Relaxed point defects in PdSe2O5 (C2/c)

Each is one defect in a periodic cell, named by the atoms that it adds and removes. Nearby atoms may have rearranged, and its site needn't be the most stable one. Unless it was free, the lattice is the bulk crystal's, which may come from another functional.

Se in place of one Pd atom (O50Pd9Se21, charge +1, atomic moments summing to 0.9 μB), loosely relaxed in r2SCAN+rVV10:
80
Lattice="6.0857 -8.397 0.0329 -8.2571 -2.799 6.6901 -3.9142 -8.397 -6.7558" pbc="T T T"
Se -3.905 -8.39 -6.746
Se 0.072 -14.444 -5.525
O 1.634 -13.683 -5.051
O -4.46 -10.929 -5.075
Se -2.905 -11.692 -4.579
Se -2.911 -6.051 -4.574
O -0.227 -15.497 -4.242
O -0.201 -9.92 -4.219
O -6.555 -9.678 -3.466
O -0.46 -12.505 -3.433
Pd 1.098 -11.207 -3.358
Pd -5.002 -8.385 -3.422
O -0.484 -6.881 -3.428
O -3.44 -12.703 -3.32
O -3.44 -7.096 -3.346
O -3.708 -9.666 -2.552
O -3.686 -15.271 -2.542
O 2.404 -12.502 -2.512
Se -1.003 -13.515 -2.169
Se -7.091 -10.703 -2.206
Se -1.011 -7.907 -2.169
O 0.55 -14.293 -1.687
O -5.539 -11.474 -1.725
O 0.543 -8.677 -1.684
Se -3.978 -16.295 -1.232
Se -3.99 -10.7 -1.238
Se 2.093 -7.903 -1.197
Se -3.984 -5.122 -1.223
O -7.392 -15.286 -0.889
O -1.295 -12.484 -0.862
O -7.387 -9.677 -0.897
O -1.301 -6.885 -0.853
O 4.751 -9.7 -0.836
O -7.642 -12.707 -0.105
O -1.557 -9.909 -0.059
O -7.639 -7.098 -0.099
O -1.561 -4.308 -0.071
O -4.522 -15.292 0.037
Pd -6.082 -13.998 -0.038
O -10.594 -12.509 0.019
Pd 0.002 -11.197 -0.001
O -4.523 -9.682 0.019
Pd -6.083 -8.394 -0.04
O 4.519 -7.078 -0.048
Pd 0.003 -5.597 0.002
O 1.56 -12.491 0.057
O 1.565 -6.887 0.069
O -4.776 -12.711 0.815
O -10.845 -9.894 0.789
O -4.786 -7.106 0.821
O 1.304 -9.915 0.859
O 1.313 -4.312 0.859
Se -2.096 -14.472 1.185
Se -8.169 -11.691 1.16
Se -2.093 -8.891 1.198
Se -2.102 -3.3 1.193
O -6.619 -10.917 1.647
O -6.63 -5.301 1.65
O -0.545 -8.118 1.687
Se -5.066 -11.69 2.131
Se -5.076 -6.078 2.132
Se 1.007 -8.89 2.168
O -2.379 -9.927 2.51
O -8.482 -7.096 2.469
O -2.397 -4.317 2.508
O -2.641 -12.499 3.309
Pd -7.177 -8.389 3.32
O -2.645 -6.885 3.288
O -5.596 -12.714 3.391
Pd -1.083 -11.205 3.38
O 0.472 -9.913 3.428
O -5.62 -7.09 3.393
Pd -1.084 -5.596 3.36
O -5.876 -9.673 4.183
O -5.862 -4.089 4.213
Se -3.182 -13.541 4.538
Se -3.177 -7.901 4.543
O -1.619 -8.665 5.031
O -7.715 -5.898 5.023
Se -6.153 -5.148 5.493
